Relaxed structures from a DFT study of gaseous Ge(SMe)4; name: tetrakis(methanethiolato)germane

They can include metastable forms and fragments. An ion may have rearranged or come apart. Learned potentials proposed many of the starting structures.

The neutral form of Ge(SMe)4 (4 C, 1 Ge, 12 H and 4 S atoms, singlet), relaxed in ωB97X-D3(BJ):
21
pbc="F F F"
Ge 0 0 -0.001
C -1.885 -0.977 2.161
S -0.122 -1.227 1.816
H -2.116 -1.538 3.076
H -2.104 0.087 2.322
H -2.502 -1.356 1.335
C 2.001 0.897 -2.09
S 2.097 -0.171 -0.628
H 1.281 0.499 -2.817
H 1.712 1.918 -1.81
H 3.003 0.913 -2.542
C -0.766 -2.384 -1.707
S -1.388 -0.687 -1.558
H -0.868 -2.922 -0.755
H -1.373 -2.882 -2.475
H 0.288 -2.387 -2.017
C 0.65 2.464 1.637
S -0.587 2.084 0.366
H 1.667 2.356 1.237
H 0.486 3.506 1.942
H 0.528 1.806 2.508

The cation of Ge(SMe)4 (4 C, 1 Ge, 12 H and 4 S atoms, charge +1, doublet), relaxed in ωB97X-D3(BJ):
21
pbc="F F F"
Ge 0.061 0.048 -0.018
C -0.614 -2.219 1.872
S -0.541 -0.406 2.002
H 0.389 -2.645 1.748
H -1.036 -2.565 2.825
H -1.27 -2.536 1.052
C 2.362 -0.092 -2.163
S 2.273 0.008 -0.363
H 2.074 -1.1 -2.491
H 1.708 0.657 -2.627
H 3.405 0.11 -2.439
C -2.69 -0.505 -1.149
S -0.982 -0.842 -1.681
H -2.907 0.569 -1.185
H -3.33 -1.027 -1.873
H -2.882 -0.904 -0.145
C 0.822 2.72 1.468
S 0.476 2.238 -0.236
H 1.251 3.73 1.43
H -0.112 2.729 2.045
H 1.544 2.032 1.928

The anion of Ge(SMe)4 (4 C, 1 Ge, 12 H and 4 S atoms, charge -1, doublet), relaxed in ωB97X-D3(BJ):
21
pbc="F F F"
Ge -0.299 -0.283 0.073
C -1.44 -0.575 2.977
S 0.216 -0.922 2.335
H -1.479 -0.863 4.039
H -1.679 0.497 2.891
H -2.208 -1.145 2.431
C 1.925 0.344 -2.108
S 1.843 -0.655 -0.603
H 1.314 -0.091 -2.911
H 1.559 1.362 -1.91
H 2.978 0.388 -2.426
C -1.352 -2.049 -2.294
S -1.476 -0.264 -2.025
H -1.79 -2.61 -1.453
H -1.899 -2.312 -3.213
H -0.301 -2.358 -2.406
C 0.918 2.329 1.413
S -0.425 1.984 0.252
H 1.842 1.832 1.084
H 1.075 3.419 1.431
H 0.676 1.972 2.423

The neutral form of Ge(SMe)3 (3 C, 1 Ge, 9 H and 3 S atoms, doublet), relaxed in ωB97X-D3(BJ):
16
pbc="F F F"
Ge -0.903 -0.29 0.583
C 1.116 -0.912 2.813
S 0.197 0.562 2.296
H 1.641 -1.365 1.961
H 1.852 -0.583 3.56
H 0.449 -1.653 3.273
C -2.439 0.722 -1.876
S -1.813 1.487 -0.357
H -1.651 0.144 -2.377
H -3.299 0.072 -1.667
H -2.763 1.54 -2.534
C 1.602 0.173 -1.154
S 0.524 -1.252 -0.834
H 2.075 0.521 -0.226
H 1.034 0.998 -1.604
H 2.378 -0.163 -1.857

The cation of Ge(SMe)3 (3 C, 1 Ge, 9 H and 3 S atoms, charge +1, singlet), relaxed in ωB97X-D3(BJ):
16
pbc="F F F"
Ge 0 0.003 -0.003
C 1.428 2.211 1.516
S -0.296 1.705 1.223
H 1.923 2.479 0.575
H 1.357 3.102 2.154
H 1.981 1.428 2.051
C 1.606 -2.07 -1.538
S 1.963 -0.606 -0.516
H 1.093 -2.842 -0.951
H 1.028 -1.794 -2.428
H 2.59 -2.446 -1.848
C -3.034 -0.142 0.023
S -1.668 -1.093 -0.716
H -3.042 0.888 -0.353
H -2.983 -0.168 1.118
H -3.947 -0.655 -0.308

The anion of Ge(SMe)3 (3 C, 1 Ge, 9 H and 3 S atoms, charge -1, singlet), relaxed in ωB97X-D3(BJ):
16
pbc="F F F"
Ge -1.03 -0.455 0.596
C 0.945 -0.853 2.941
S 0.373 0.636 2.084
H 1.51 -1.5 2.253
H 1.602 -0.557 3.773
H 0.099 -1.429 3.348
C -2.348 0.787 -1.912
S -1.487 1.534 -0.506
H -1.659 0.158 -2.498
H -3.19 0.16 -1.577
H -2.741 1.587 -2.557
C 1.667 0.093 -1.217
S 0.582 -1.309 -0.863
H 2.02 0.541 -0.276
H 1.127 0.866 -1.784
H 2.529 -0.259 -1.804
